Relaxed structures from a DFT study of Cr on Mo's site beside an adatom of H in free-standing monolayer 2H-MoS2

They can include metastable forms and reference structures, such as a clean host or a free molecule. Learned potentials proposed many of the starting structures, and made any amorphous part.

A slab (CrHMo35S72, net moment 1 μB), relaxed in HSE06:
109
Lattice="18.902 0 0 -9.451 16.3696 0 0 0 19" pbc="T T F"
S 0.003 1.841 7.707
S 9.44 1.82 7.734
S 12.589 1.82 7.715
S 15.741 1.825 7.703
S 1.585 4.539 7.746
S 7.87 4.547 7.744
S -1.576 4.568 7.71
S 11.018 4.552 7.728
S 14.17 4.557 7.715
S -3.153 7.286 7.725
S 0.003 7.279 7.729
S 3.154 7.272 7.742
S 6.302 7.275 7.747
S 9.448 7.281 7.744
S 12.595 7.284 7.734
S -4.731 10.014 7.748
S -1.579 10.01 7.736
S 1.575 10.003 7.734
S 4.73 10.002 7.742
S -0.008 12.732 7.736
S 3.148 12.727 7.729
S 6.312 12.727 7.746
S 4.707 15.45 7.709
S 7.858 15.446 7.707
S -1.587 15.459 7.748
S 1.565 15.457 7.724
S 3.155 1.777 7.802
S 6.29 1.816 7.764
S 4.724 4.536 7.757
S 7.885 10.01 7.757
S 11.023 10.014 7.764
S -3.166 12.741 7.765
S 9.489 12.748 7.801
S -6.318 12.753 7.806
S -4.752 15.464 7.806
S -7.918 15.484 7.938
Mo 15.727 0.001 9.246
Cr 18.765 0.079 9.161
Mo -1.588 2.749 9.247
Mo 6.313 0 9.316
Mo 9.453 0 9.282
Mo 12.595 -0.001 9.264
Mo 1.581 2.731 9.306
Mo 4.727 2.73 9.323
Mo 7.877 2.73 9.295
Mo 11.024 2.729 9.272
Mo 14.169 2.732 9.255
Mo -3.153 5.462 9.264
Mo -0.004 5.46 9.275
Mo 3.151 5.459 9.296
Mo 6.301 5.457 9.296
Mo 9.45 5.457 9.285
Mo 12.599 5.458 9.272
Mo -4.725 8.183 9.282
Mo -1.575 8.186 9.277
Mo 1.575 8.185 9.283
Mo 4.724 8.185 9.291
Mo 7.875 8.184 9.296
Mo 11.025 8.183 9.295
Mo -6.295 10.902 9.316
Mo -3.148 10.91 9.296
Mo 0 10.913 9.282
Mo 3.149 10.913 9.282
Mo 6.298 10.911 9.296
Mo 9.45 10.911 9.323
Mo -4.719 13.638 9.343
Mo -1.571 13.64 9.296
Mo 1.574 13.64 9.277
Mo 4.721 13.642 9.275
Mo 7.876 13.635 9.305
Mo 3.184 0.005 9.41
Mo 11.038 13.61 9.41
S -0.019 1.791 10.771
S 9.462 1.819 10.83
S 12.604 1.82 10.81
S 15.747 1.821 10.793
S -1.584 4.547 10.813
S 7.882 4.55 10.84
S 11.031 4.544 10.823
S 14.177 4.544 10.811
S 1.563 4.56 10.838
S -3.148 7.269 10.822
S -0.004 7.275 10.826
S 3.145 7.281 10.838
S 6.298 7.277 10.842
S 9.451 7.269 10.84
S 12.606 7.265 10.83
S -4.711 9.982 10.846
S -1.567 9.996 10.833
S 1.575 10.004 10.83
S 4.718 10.005 10.838
S 0.01 12.729 10.833
S 3.149 12.735 10.825
S 6.284 12.736 10.838
S -1.549 15.458 10.845
S 1.582 15.461 10.822
S 4.721 15.468 10.813
S 7.89 15.49 10.771
S 6.318 1.827 10.859
S 3.149 1.856 10.892
S 4.727 4.563 10.853
S 7.863 9.995 10.853
S 11.028 9.984 10.859
S -6.259 12.669 10.902
S -3.125 12.717 10.86
S 9.418 12.714 10.892
S -4.65 15.455 10.902
S -7.57 15.284 11.218
H -8.736 15.96 11.297

A slab (CrHMo35S72, net moment 3 μB), relaxed in HSE06:
109
Lattice="18.902 0 0 -9.451 16.3696 0 0 0 19" pbc="T T F"
S -7.752 15.398 7.292
S 3.175 1.829 7.363
S 6.321 1.823 7.388
S 9.458 1.821 7.413
S 12.592 1.815 7.441
S -0.01 1.855 7.372
S 14.164 4.543 7.428
S -1.589 4.568 7.401
S 1.58 4.564 7.384
S 4.734 4.562 7.391
S 7.881 4.557 7.406
S 11.024 4.551 7.422
S -3.156 7.277 7.414
S 0.001 7.28 7.405
S 3.154 7.285 7.404
S 6.305 7.288 7.413
S 9.449 7.285 7.419
S 12.596 7.279 7.42
S -4.723 9.997 7.412
S -1.569 9.998 7.409
S 1.581 10.005 7.415
S 4.729 10.013 7.427
S 7.874 10.019 7.438
S 11.018 10.011 7.425
S -6.287 12.708 7.406
S -3.131 12.716 7.398
S 0.012 12.725 7.414
S 3.157 12.734 7.443
S -4.66 15.439 7.366
S -1.551 15.452 7.399
S 1.575 15.456 7.429
S 15.732 1.796 7.475
S 6.308 12.755 7.477
S 9.412 12.753 7.457
S 4.706 15.457 7.471
S 7.918 15.537 7.674
Cr 0.324 0.031 8.768
Mo 1.59 2.735 8.91
Mo 4.736 2.733 8.925
Mo 7.877 2.734 8.95
Mo 0.001 5.458 8.946
Mo 3.152 5.46 8.942
Mo -7.854 13.635 8.947
Mo -4.701 13.635 8.938
Mo -6.23 16.361 8.893
Mo -3.126 16.366 8.935
Mo 9.446 -0.001 8.963
Mo 12.568 0 9.001
Mo 11.016 2.734 8.974
Mo 14.155 2.738 8.994
Mo -1.597 2.773 8.958
Mo 6.302 5.462 8.951
Mo 9.447 5.464 8.963
Mo 12.594 5.465 8.971
Mo 15.746 5.463 8.965
Mo -4.726 8.186 8.964
Mo -1.574 8.183 8.958
Mo 1.576 8.182 8.956
Mo 4.724 8.184 8.962
Mo 7.875 8.189 8.971
Mo 11.024 8.19 8.969
Mo -6.292 10.906 8.963
Mo -3.144 10.907 8.956
Mo 0.001 10.907 8.962
Mo 3.146 10.906 8.977
Mo 6.292 10.908 8.993
Mo 9.455 10.919 8.987
Mo -1.567 13.635 8.953
Mo 1.567 13.636 8.978
Mo 4.706 13.637 9.018
Mo 7.858 13.614 9.069
Mo 6.186 16.364 9.082
S -0.019 1.765 10.41
S -7.835 15.487 10.424
S 3.16 1.806 10.453
S 6.298 1.819 10.484
S 9.434 1.823 10.511
S 12.571 1.833 10.539
S 15.743 1.872 10.548
S 1.58 4.528 10.482
S 4.724 4.541 10.486
S 7.868 4.549 10.502
S -1.567 4.569 10.509
S 11.015 4.558 10.517
S 14.167 4.569 10.525
S -3.148 7.28 10.511
S 0.004 7.269 10.501
S 3.147 7.264 10.502
S 6.297 7.27 10.509
S 9.449 7.277 10.516
S 12.599 7.283 10.516
S -4.717 10.004 10.511
S -1.574 9.997 10.507
S 1.567 9.99 10.514
S 4.712 9.984 10.526
S 7.879 9.996 10.531
S 11.038 10.004 10.521
S -6.278 12.737 10.494
S -3.144 12.729 10.499
S -0.011 12.722 10.514
S 3.121 12.711 10.54
S 9.494 12.733 10.543
S -4.699 15.46 10.477
S -1.579 15.456 10.501
S 1.535 15.454 10.53
S 6.267 12.687 10.57
S 4.621 15.442 10.595
S 7.754 15.419 10.731
H 6.963 14.923 11.708

A slab (CrHMo35S72, charge -1, net moment 2 μB), relaxed in r2SCAN+rVV10:
109
Lattice="19.0338 0 0 -9.5169 16.4837 0 0 0 19" pbc="T T F"
S -7.842 15.526 7.325
S -0.011 1.821 7.394
S 3.178 1.835 7.374
S 6.357 1.831 7.387
S 9.521 1.833 7.409
S 12.681 1.829 7.436
S -1.6 4.569 7.416
S 1.578 4.584 7.39
S 4.758 4.588 7.392
S 7.932 4.587 7.405
S 11.101 4.584 7.42
S 14.268 4.579 7.431
S -3.174 7.323 7.416
S -0.002 7.323 7.409
S 3.172 7.331 7.405
S 6.347 7.339 7.411
S 9.515 7.338 7.419
S 12.685 7.333 7.422
S -4.755 10.068 7.413
S -1.58 10.066 7.409
S 1.593 10.074 7.412
S 4.765 10.087 7.423
S 7.932 10.093 7.434
S 11.095 10.086 7.425
S -6.334 12.805 7.406
S -3.154 12.804 7.397
S 0.013 12.813 7.409
S 3.185 12.827 7.433
S -4.704 15.545 7.366
S -1.564 15.558 7.395
S 1.591 15.564 7.419
S 15.828 1.818 7.461
S 9.486 12.847 7.452
S 6.361 12.855 7.465
S 4.763 15.578 7.459
S 7.997 15.654 7.631
Cr 0.277 0.03 8.815
Mo 1.584 2.75 8.931
Mo 4.763 2.746 8.934
Mo -4.734 13.73 8.946
Mo -6.283 16.461 8.909
Mo -3.152 16.476 8.941
Mo 7.928 2.749 8.954
Mo 11.091 2.752 8.977
Mo 14.252 2.758 9
Mo 17.396 2.751 8.981
Mo -3.171 5.5 8.978
Mo -0.001 5.489 8.961
Mo 3.167 5.492 8.951
Mo 6.341 5.499 8.957
Mo 9.512 5.501 8.969
Mo 12.682 5.505 8.978
Mo -4.756 8.244 8.974
Mo -1.585 8.24 8.967
Mo 1.586 8.24 8.963
Mo 4.756 8.244 8.967
Mo 7.928 8.249 8.977
Mo 11.101 8.251 8.977
Mo -6.335 10.987 8.971
Mo -3.164 10.984 8.963
Mo 0.004 10.984 8.966
Mo 3.17 10.987 8.977
Mo 6.341 10.993 8.993
Mo 9.519 11.002 8.993
Mo -7.911 13.734 8.96
Mo -1.577 13.729 8.957
Mo 1.582 13.733 8.977
Mo 4.748 13.742 9.011
Mo -0.002 16.48 8.964
Mo 3.148 16.477 8.996
Mo 15.775 0.033 9.072
Mo 7.923 13.737 9.056
S -0.004 1.753 10.448
S -7.902 15.601 10.443
S 3.173 1.816 10.471
S 6.338 1.827 10.497
S 9.5 1.831 10.52
S 12.658 1.838 10.546
S -1.58 4.578 10.531
S 1.584 4.556 10.505
S 4.752 4.568 10.501
S 7.92 4.578 10.514
S 11.091 4.587 10.529
S 14.266 4.601 10.539
S -3.167 7.33 10.53
S 0.003 7.318 10.518
S 3.168 7.315 10.515
S 6.338 7.322 10.521
S 9.513 7.33 10.529
S 12.687 7.336 10.531
S -4.748 10.076 10.527
S -1.581 10.07 10.522
S 1.583 10.064 10.525
S 4.75 10.063 10.533
S 7.932 10.073 10.542
S 11.113 10.08 10.535
S -6.322 12.829 10.514
S -3.162 12.818 10.513
S -0.005 12.813 10.523
S 3.154 12.809 10.544
S -4.733 15.563 10.498
S -1.587 15.562 10.511
S 1.557 15.561 10.536
S 15.834 1.883 10.574
S 6.324 12.798 10.569
S 9.552 12.835 10.554
S 4.683 15.563 10.589
S 7.838 15.561 10.732
H 7.012 15.035 11.675

A slab (CrHMo35S72, charge -1, net moment 2 μB), relaxed in r2SCAN+rVV10:
109
Lattice="19.0338 0 0 -9.5169 16.4837 0 0 0 19" pbc="T T F"
S 7.843 15.527 7.723
S 0.013 1.82 7.798
S 6.35 1.828 7.834
S 9.511 1.833 7.801
S 12.677 1.832 7.779
S 15.854 1.836 7.77
S -1.578 4.582 7.787
S 1.602 4.564 7.815
S 4.765 4.576 7.829
S 7.931 4.584 7.813
S 11.101 4.589 7.797
S 14.275 4.589 7.786
S -3.173 7.332 7.799
S 0.003 7.32 7.804
S 3.175 7.321 7.811
S 6.349 7.332 7.815
S 9.519 7.34 7.813
S 12.686 7.341 7.805
S -4.766 10.09 7.82
S -1.593 10.074 7.806
S 1.58 10.065 7.802
S 4.757 10.067 7.806
S 7.941 10.089 7.822
S 11.102 10.097 7.834
S -3.189 12.829 7.836
S -0.013 12.812 7.802
S 3.155 12.804 7.789
S 6.338 12.805 7.802
S 4.705 15.546 7.759
S -1.591 15.561 7.813
S 1.565 15.558 7.786
S 3.205 1.806 7.871
S -6.365 12.863 7.877
S 9.558 12.854 7.859
S -4.766 15.575 7.867
S -7.992 15.653 8.058
Cr 18.754 0.027 9.209
Mo -1.589 2.748 9.329
Mo 11.105 2.75 9.346
Mo 14.269 2.747 9.328
Mo -3.168 5.493 9.345
Mo 12.692 5.5 9.349
Mo 1.578 13.728 9.348
Mo 4.734 13.73 9.339
Mo 3.152 16.476 9.333
Mo 6.279 16.464 9.305
Mo 1.639 2.752 9.386
Mo 4.782 2.758 9.402
Mo 7.943 2.752 9.371
Mo 0.002 5.487 9.357
Mo 3.171 5.501 9.374
Mo 6.352 5.505 9.373
Mo 9.522 5.502 9.362
Mo -4.756 8.244 9.362
Mo -1.585 8.239 9.357
Mo 1.585 8.239 9.361
Mo 4.756 8.244 9.367
Mo 7.934 8.252 9.371
Mo 11.105 8.25 9.372
Mo -6.34 10.994 9.394
Mo -3.169 10.986 9.375
Mo -0.003 10.983 9.359
Mo 3.165 10.983 9.355
Mo 6.335 10.986 9.366
Mo 9.514 11.003 9.394
Mo -4.747 13.743 9.42
Mo -1.579 13.732 9.373
Mo 7.912 13.733 9.359
Mo -3.143 16.475 9.394
Mo 0.003 16.48 9.356
Mo 3.268 0.031 9.495
Mo -7.926 13.738 9.478
S 7.892 15.595 10.841
S 0.004 1.775 10.862
S 6.38 1.839 10.943
S 9.535 1.832 10.912
S 12.693 1.827 10.889
S 15.853 1.817 10.868
S -1.587 4.558 10.9
S 1.582 4.583 10.93
S 4.77 4.604 10.937
S 7.943 4.587 10.923
S 11.113 4.578 10.906
S 14.28 4.57 10.894
S -3.168 7.315 10.909
S -0.003 7.318 10.912
S 3.168 7.332 10.925
S 6.346 7.336 10.925
S 9.52 7.329 10.923
S 12.695 7.322 10.915
S -4.747 10.06 10.931
S -1.579 10.063 10.92
S 1.583 10.069 10.915
S 4.748 10.076 10.92
S 7.919 10.078 10.932
S 11.101 10.071 10.941
S -3.147 12.806 10.944
S 0.009 12.811 10.917
S 3.162 12.817 10.905
S 6.319 12.827 10.908
S -1.55 15.56 10.932
S 1.588 15.562 10.903
S 4.729 15.563 10.891
S 3.204 1.885 10.982
S -6.316 12.785 10.982
S 9.479 12.832 10.962
S -4.657 15.561 11.002
H -8.778 16.198 11.228
S -7.639 15.452 11.277

A slab (CrHMo35S72, charge -1, net moment 2 μB), relaxed in r2SCAN+rVV10:
109
Lattice="19.0338 0 0 -9.5169 16.4837 0 0 0 19" pbc="T T F"
S -0.002 1.837 7.418
S 3.165 1.827 7.393
S 6.34 1.826 7.386
S 9.513 1.829 7.384
S 12.681 1.828 7.391
S 15.848 1.857 7.387
S -1.588 4.595 7.383
S 1.583 4.59 7.382
S 4.753 4.576 7.385
S 7.926 4.575 7.384
S 11.1 4.577 7.385
S 14.272 4.587 7.388
S -3.17 7.333 7.382
S 0.001 7.334 7.383
S 3.17 7.329 7.382
S 6.341 7.322 7.384
S 9.515 7.323 7.385
S 12.69 7.326 7.385
S -4.751 10.071 7.382
S -1.582 10.075 7.381
S 1.587 10.076 7.381
S 4.754 10.07 7.382
S 7.924 10.067 7.391
S 11.109 10.065 7.388
S -6.331 12.81 7.382
S -3.165 12.816 7.383
S 0.003 12.819 7.381
S 3.176 12.822 7.388
S 6.342 12.812 7.371
S 9.533 12.795 7.387
S -7.927 15.563 7.418
S -4.75 15.559 7.382
S -1.584 15.563 7.382
S 1.582 15.565 7.382
S 4.75 15.569 7.371
S 8.044 15.633 7.527
Mo 15.778 0.046 8.945
Cr 0.182 0.105 8.949
Mo 4.756 2.745 8.941
Mo 7.927 2.743 8.939
Mo 11.095 2.745 8.941
Mo 1.592 2.777 8.947
Mo 14.263 2.758 8.945
Mo 17.407 2.786 8.947
Mo -3.17 5.51 8.942
Mo -0.001 5.507 8.942
Mo 3.169 5.503 8.94
Mo 6.34 5.492 8.939
Mo 9.513 5.492 8.939
Mo 12.685 5.498 8.941
Mo -4.754 8.243 8.94
Mo -1.585 8.248 8.939
Mo 1.586 8.248 8.938
Mo 4.754 8.241 8.939
Mo 7.926 8.235 8.941
Mo 11.104 8.236 8.94
Mo -6.329 10.982 8.942
Mo -3.165 10.986 8.939
Mo 0.003 10.99 8.938
Mo 3.171 10.986 8.939
Mo 6.329 10.986 8.943
Mo 9.52 10.971 8.945
Mo 7.93 13.64 8.944
Mo -4.747 13.728 8.942
Mo -1.58 13.732 8.938
Mo 1.584 13.735 8.939
Mo 4.766 13.74 8.94
Mo 11.116 13.681 8.947
Mo -6.315 16.472 8.947
Mo -3.166 16.475 8.94
Mo -0.002 16.479 8.939
Mo 3.162 16.47 8.943
S 8.048 15.635 10.275
S 0.004 1.85 10.482
S 3.172 1.83 10.496
S 6.343 1.826 10.494
S 9.511 1.828 10.495
S 12.675 1.828 10.495
S 15.843 1.862 10.505
S -1.589 4.602 10.505
S 1.586 4.597 10.502
S 4.754 4.578 10.494
S 7.926 4.575 10.493
S 11.099 4.578 10.494
S 14.27 4.592 10.496
S -3.17 7.335 10.498
S 0.001 7.337 10.496
S 3.17 7.331 10.495
S 6.339 7.321 10.494
S 9.515 7.322 10.494
S 12.691 7.326 10.495
S -4.749 10.07 10.498
S -1.581 10.076 10.495
S 1.586 10.076 10.495
S 4.75 10.068 10.497
S 7.922 10.062 10.495
S 11.112 10.061 10.496
S -6.325 12.806 10.504
S -3.162 12.815 10.495
S 0.003 12.818 10.495
S 3.174 12.821 10.49
S 6.335 12.808 10.513
S 9.535 12.788 10.505
S -7.913 15.562 10.481
S -4.742 15.557 10.502
S -1.583 15.562 10.495
S 1.578 15.562 10.497
S 4.743 15.564 10.513
H 8.006 15.61 11.629

A slab (CrHMo35S72, charge -1, net moment 4 μB), relaxed in r2SCAN+rVV10:
109
Lattice="19.0338 0 0 -9.5169 16.4837 0 0 0 19" pbc="T T F"
S 3.193 1.839 7.342
S -0.001 1.962 7.295
S 1.599 4.642 7.347
S -7.821 15.502 7.288
S 6.363 1.829 7.374
S 9.527 1.827 7.401
S 12.688 1.816 7.427
S 15.854 1.793 7.445
S -1.605 4.623 7.376
S 4.767 4.594 7.372
S 7.937 4.581 7.392
S 11.104 4.573 7.406
S 14.269 4.567 7.409
S -3.179 7.335 7.394
S 6.346 7.335 7.4
S 9.514 7.327 7.406
S 12.686 7.323 7.403
S -0.001 7.351 7.382
S 3.177 7.351 7.385
S -4.755 10.064 7.395
S -1.582 10.075 7.394
S 1.589 10.084 7.402
S 4.754 10.081 7.415
S 7.917 10.076 7.427
S 11.093 10.071 7.412
S -6.328 12.787 7.384
S -3.153 12.805 7.385
S 0.011 12.816 7.403
S 3.177 12.821 7.436
S 9.478 12.82 7.441
S -4.698 15.543 7.351
S -1.563 15.557 7.387
S 1.59 15.558 7.418
S 6.341 12.825 7.467
S 4.752 15.554 7.466
S 8.027 15.629 7.74
Cr 0.354 0.186 8.716
Mo 7.932 2.745 8.943
Mo -1.607 2.804 8.923
Mo 1.602 2.808 8.877
Mo 4.764 2.75 8.911
Mo 0.005 5.519 8.927
Mo 3.176 5.516 8.927
Mo 6.344 5.494 8.942
Mo -1.587 8.248 8.948
Mo 1.585 8.249 8.947
Mo -3.167 10.982 8.949
Mo -4.738 13.727 8.93
Mo -1.579 13.729 8.949
Mo 11.116 13.683 8.931
Mo -6.281 16.465 8.879
Mo -3.153 16.474 8.929
Mo 11.099 2.745 8.967
Mo 14.268 2.745 8.98
Mo -3.177 5.51 8.951
Mo 9.516 5.492 8.956
Mo 12.687 5.494 8.96
Mo -4.758 8.242 8.955
Mo 4.753 8.242 8.957
Mo 7.928 8.236 8.966
Mo 11.103 8.236 8.961
Mo -6.331 10.978 8.954
Mo -0.002 10.987 8.958
Mo 3.162 10.981 8.976
Mo 6.321 10.97 8.994
Mo 9.513 10.978 8.981
Mo 1.576 13.728 8.977
Mo 4.738 13.721 9.021
Mo -0.003 16.478 8.959
Mo 3.145 16.474 8.996
Mo 7.899 13.655 9.078
Mo 6.252 16.47 9.074
S 0.004 1.829 10.383
S 3.164 1.824 10.434
S -7.934 15.585 10.391
S 6.334 1.829 10.481
S 9.503 1.831 10.512
S 12.673 1.839 10.537
S 15.878 1.877 10.535
S -1.575 4.606 10.491
S 1.592 4.589 10.474
S 4.751 4.57 10.48
S 7.923 4.573 10.501
S 11.098 4.581 10.515
S 14.275 4.591 10.517
S -3.17 7.333 10.51
S 0.001 7.33 10.498
S 3.166 7.322 10.503
S 6.337 7.312 10.51
S 9.517 7.318 10.516
S 12.691 7.325 10.514
S 4.735 10.046 10.535
S -4.75 10.071 10.512
S -1.588 10.07 10.51
S 1.572 10.062 10.519
S 7.927 10.051 10.535
S 11.116 10.062 10.518
S -6.324 12.819 10.494
S -3.17 12.817 10.5
S -0.015 12.811 10.52
S 3.138 12.797 10.548
S 9.567 12.794 10.546
S -4.748 15.565 10.476
S -1.594 15.562 10.505
S 1.551 15.56 10.535
S 6.295 12.753 10.592
S 4.671 15.549 10.595
S 7.841 15.509 10.722
H 7.04 15.046 11.712

A slab (CrHMo35S72, charge -1, net moment 4 μB), relaxed in r2SCAN+rVV10:
109
Lattice="19.0338 0 0 -9.5169 16.4837 0 0 0 19" pbc="T T F"
S 15.841 1.848 7.749
S 0.002 1.957 7.7
S 7.82 15.502 7.709
S 6.343 1.816 7.842
S 9.503 1.829 7.806
S 12.667 1.832 7.777
S -1.596 4.641 7.761
S 1.607 4.601 7.8
S 4.762 4.568 7.827
S 7.926 4.576 7.816
S 11.094 4.585 7.798
S 14.265 4.598 7.78
S 0.004 7.346 7.796
S 3.178 7.33 7.807
S 6.348 7.325 7.816
S 9.518 7.332 7.817
S 12.685 7.34 7.809
S -3.176 7.352 7.795
S -4.753 10.084 7.83
S -1.589 10.084 7.812
S 1.583 10.074 7.802
S 4.755 10.062 7.805
S 7.947 10.078 7.824
S 11.114 10.085 7.842
S -0.011 12.816 7.809
S 3.152 12.806 7.789
S 6.317 12.782 7.787
S 4.697 15.549 7.754
S -1.594 15.558 7.824
S 1.56 15.558 7.79
S 3.19 1.785 7.868
S -6.33 12.828 7.891
S -3.179 12.826 7.852
S 9.561 12.843 7.871
S -4.77 15.561 7.891
S -8.035 15.62 8.184
Cr 18.689 0.222 9.127
Mo 11.099 2.748 9.347
Mo -1.609 2.809 9.29
Mo 14.264 2.752 9.317
Mo -3.177 5.516 9.337
Mo -0.003 5.513 9.342
Mo 12.686 5.498 9.349
Mo 4.735 13.729 9.335
Mo 7.887 13.691 9.339
Mo 3.149 16.477 9.332
Mo 6.281 16.472 9.285
Mo 4.767 2.748 9.4
Mo 7.935 2.747 9.376
Mo 1.625 2.78 9.353
Mo 3.173 5.51 9.368
Mo 6.347 5.497 9.373
Mo 9.516 5.495 9.365
Mo -4.753 8.241 9.368
Mo -1.584 8.25 9.358
Mo 1.589 8.248 9.359
Mo 4.757 8.242 9.367
Mo 7.931 8.242 9.373
Mo 11.105 8.241 9.378
Mo -6.323 10.969 9.412
Mo -3.159 10.983 9.389
Mo 0.003 10.987 9.366
Mo 3.167 10.985 9.357
Mo 6.333 10.978 9.363
Mo 9.522 10.988 9.399
Mo -4.734 13.726 9.444
Mo -1.572 13.731 9.386
Mo 1.58 13.731 9.353
Mo -3.144 16.469 9.408
Mo 0.002 16.479 9.363
Mo 3.261 0.012 9.517
Mo -7.865 13.666 9.511
S -0.021 1.827 10.816
S 15.862 1.832 10.844
S 7.915 15.57 10.802
S 6.367 1.838 10.948
S 9.531 1.831 10.917
S 12.695 1.83 10.885
S -1.595 4.589 10.885
S 1.575 4.597 10.91
S 4.761 4.597 10.933
S 7.937 4.582 10.926
S 11.109 4.574 10.908
S 14.279 4.571 10.887
S -3.165 7.321 10.912
S 0.001 7.329 10.909
S 3.169 7.335 10.924
S 6.343 7.328 10.926
S 9.516 7.32 10.926
S 12.695 7.313 10.92
S -4.731 10.042 10.947
S -1.568 10.063 10.929
S 1.59 10.073 10.919
S 4.749 10.072 10.92
S 7.919 10.068 10.932
S 0.019 12.813 10.927
S 3.168 12.821 10.905
S 6.309 12.816 10.904
S -1.546 15.561 10.945
S 1.593 15.565 10.908
S 4.742 15.571 10.88
S 3.17 1.889 10.972
S 11.104 10.054 10.952
S -6.272 12.739 11.023
S -3.128 12.799 10.963
S 9.466 12.819 10.958
S -4.655 15.556 11.02
H -8.817 16.06 11.158
S -7.633 15.409 11.3

A slab (CrHMo35S72, charge -1, net moment 2 μB), relaxed in HSE06:
109
Lattice="18.902 0 0 -9.451 16.3696 0 0 0 19" pbc="T T F"
S 7.775 15.409 7.734
S 0.017 1.819 7.806
S 6.308 1.817 7.846
S 9.445 1.821 7.813
S 12.588 1.819 7.791
S 15.745 1.823 7.784
S 1.593 4.535 7.829
S 4.733 4.547 7.842
S -1.568 4.554 7.798
S 7.877 4.553 7.826
S 11.023 4.557 7.809
S 14.175 4.558 7.797
S -3.151 7.283 7.81
S 0.003 7.271 7.816
S 3.152 7.271 7.824
S 6.305 7.282 7.828
S 9.453 7.29 7.825
S 12.598 7.291 7.817
S -4.732 10.02 7.832
S -1.583 10.005 7.819
S 1.568 9.995 7.815
S 4.722 9.996 7.819
S 7.885 10.018 7.834
S 11.025 10.027 7.845
S -3.168 12.741 7.849
S -0.015 12.724 7.815
S 3.131 12.715 7.802
S 6.29 12.712 7.816
S 1.552 15.449 7.799
S 4.667 15.436 7.772
S -1.58 15.454 7.825
S 3.185 1.797 7.886
S -6.319 12.772 7.888
S 9.49 12.765 7.873
S -4.732 15.469 7.879
S -7.927 15.54 8.058
Cr 18.623 0.031 9.217
Mo -1.58 2.737 9.333
Mo 11.028 2.731 9.35
Mo 14.169 2.729 9.332
Mo -3.147 5.457 9.349
Mo 4.698 13.633 9.345
Mo 6.229 16.349 9.31
Mo 3.126 16.362 9.338
Mo 1.631 2.737 9.392
Mo 4.752 2.741 9.406
Mo 7.889 2.734 9.375
Mo 0.001 5.451 9.362
Mo 3.151 5.465 9.38
Mo 6.309 5.468 9.377
Mo 9.456 5.465 9.365
Mo 12.603 5.462 9.353
Mo -4.724 8.187 9.365
Mo -1.575 8.183 9.361
Mo 1.574 8.182 9.366
Mo 4.723 8.187 9.372
Mo 7.878 8.194 9.375
Mo 11.028 8.193 9.375
Mo -6.296 10.917 9.398
Mo -3.148 10.91 9.379
Mo -0.004 10.907 9.364
Mo 3.141 10.907 9.361
Mo 6.289 10.907 9.371
Mo 9.448 10.926 9.398
Mo -4.715 13.647 9.425
Mo -1.569 13.637 9.377
Mo 1.565 13.633 9.354
Mo 7.851 13.632 9.365
Mo -3.12 16.363 9.398
Mo 0.003 16.366 9.36
Mo 3.247 0.034 9.498
Mo -7.867 13.638 9.48
S 7.822 15.477 10.845
S 0.001 1.775 10.866
S 6.338 1.827 10.939
S 9.47 1.82 10.908
S 12.604 1.816 10.885
S 15.744 1.805 10.863
S -1.578 4.531 10.897
S 11.036 4.547 10.902
S 14.18 4.539 10.89
S 1.572 4.555 10.927
S 4.738 4.574 10.934
S 7.89 4.556 10.919
S -3.147 7.266 10.905
S -0.003 7.269 10.909
S 3.146 7.282 10.922
S 6.303 7.286 10.922
S 9.455 7.278 10.918
S 12.607 7.271 10.911
S -4.715 9.99 10.927
S -1.57 9.993 10.916
S 1.57 9.999 10.912
S 4.713 10.004 10.917
S 7.863 10.007 10.928
S 11.024 10 10.936
S -3.126 12.718 10.94
S 0.007 12.723 10.914
S 3.137 12.728 10.903
S 6.27 12.733 10.907
S -1.539 15.453 10.928
S 1.574 15.454 10.9
S 4.691 15.455 10.889
S 3.184 1.877 10.978
S -6.271 12.694 10.978
S 9.412 12.741 10.957
S -4.622 15.455 10.998
S -7.578 15.342 11.266
H -8.72 16.075 11.257
